Relaxed crystal structures

ZnHf4N3 (P63/mmc), relaxed in r2SCAN:
{"group": "P6_3/mmc", "cell": {"a": 3.207, "c": 24.288}, "sites": [["Zn", "2c", "1/3", "2/3", 0.25], ["Hf", "4e", 0, 0, 0.1591], ["Hf", "4f", "1/3", "2/3", 0.0555], ["N", "2a", 0, 0, 0], ["N", "4f", "1/3", "2/3", 0.6069]]}

HfZnGa2 (P4/mmm), relaxed in r2SCAN:
{"group": "P4/mmm", "cell": {"a": 4.038, "c": 3.965}, "sites": [["Hf", "1a", 0, 0, 0], ["Zn", "1c", 0.5, 0.5, 0], ["Ga", "2e", 0, 0.5, 0.5]]}

Zn2Hf4N3 (P-3m1), relaxed in r2SCAN:
{"group": "P-3m1", "cell": {"a": 3.186, "c": 14.104}, "sites": [["N", "1a", 0, 0, 0], ["Hf", "2d", "1/3", "2/3", 0.0959], ["N", "2d", "1/3", "2/3", 0.8151], ["Hf", "2c", 0, 0, 0.2761], ["Zn", "2d", "1/3", "2/3", 0.4326]]}

CdZnHf4N3 (P3m1), relaxed in r2SCAN:
{"group": "P3m1", "cell": {"a": 3.194, "c": 14.624}, "sites": [["N", "1a", 0, 0, 0], ["Hf", "1b", "1/3", "2/3", 0.0923], ["N", "1c", "2/3", "1/3", 0.1782], ["Hf", "1a", 0, 0, 0.2654], ["Zn", "1b", "1/3", "2/3", 0.416], ["Cd", "1c", "2/3", "1/3", 0.5656], ["Hf", "1a", 0, 0, 0.7347], ["N", "1b", "1/3", "2/3", 0.8219], ["Hf", "1c", "2/3", "1/3", 0.9076]]}

CdZnHf4N3 (P63mc), relaxed in r2SCAN:
{"group": "P6_3mc", "cell": {"a": 3.175, "c": 29.746}, "sites": [["N", "2a", 0, 0, 0], ["Hf", "2b", "1/3", "2/3", 0.0485], ["Hf", "2b", "1/3", "2/3", 0.9514], ["N", "2b", "1/3", "2/3", 0.5905], ["N", "2b", "1/3", "2/3", 0.4096], ["Hf", "2a", 0, 0, 0.1338], ["Hf", "2a", 0, 0, 0.8662], ["Zn", "2b", "1/3", "2/3", 0.2085], ["Cd", "2b", "1/3", "2/3", 0.7826]]}

HfN (P63/mmc), relaxed in r2SCAN:
{"group": "P6_3/mmc", "cell": {"a": 3.144, "c": 5.426}, "sites": [["N", "2a", 0, 0, 0], ["Hf", "2c", "1/3", "2/3", 0.25]]}

Zn2Hf5N4 (P63/mmc), relaxed in r2SCAN:
{"group": "P6_3/mmc", "cell": {"a": 3.168, "c": 33.808}, "sites": [["Zn", "4f", "1/3", "2/3", 0.0281], ["Hf", "4e", 0, 0, 0.0932], ["N", "4f", "1/3", "2/3", 0.633], ["Hf", "4f", "1/3", "2/3", 0.1707], ["N", "4e", 0, 0, 0.2084], ["Hf", "2d", "1/3", "2/3", 0.75]]}

HfZnGa2 (I4/mmm), relaxed in r2SCAN:
{"group": "I4/mmm", "cell": {"a": 3.982, "c": 16.62}, "sites": [["Hf", "4e", 0, 0, 0.1164], ["Zn", "4e", 0, 0, 0.3741], ["Ga", "4c", 0, 0.5, 0], ["Ga", "4d", 0, 0.5, 0.25]]}

HfZnGa2 (P42/mmc), relaxed in r2SCAN:
{"group": "P4_2/mmc", "cell": {"a": 4, "c": 8.077}, "sites": [["Hf", "2e", 0, 0, 0.25], ["Ga", "2f", 0.5, 0.5, 0.25], ["Zn", "2c", 0, 0.5, 0], ["Ga", "2d", 0, 0.5, 0.5]]}
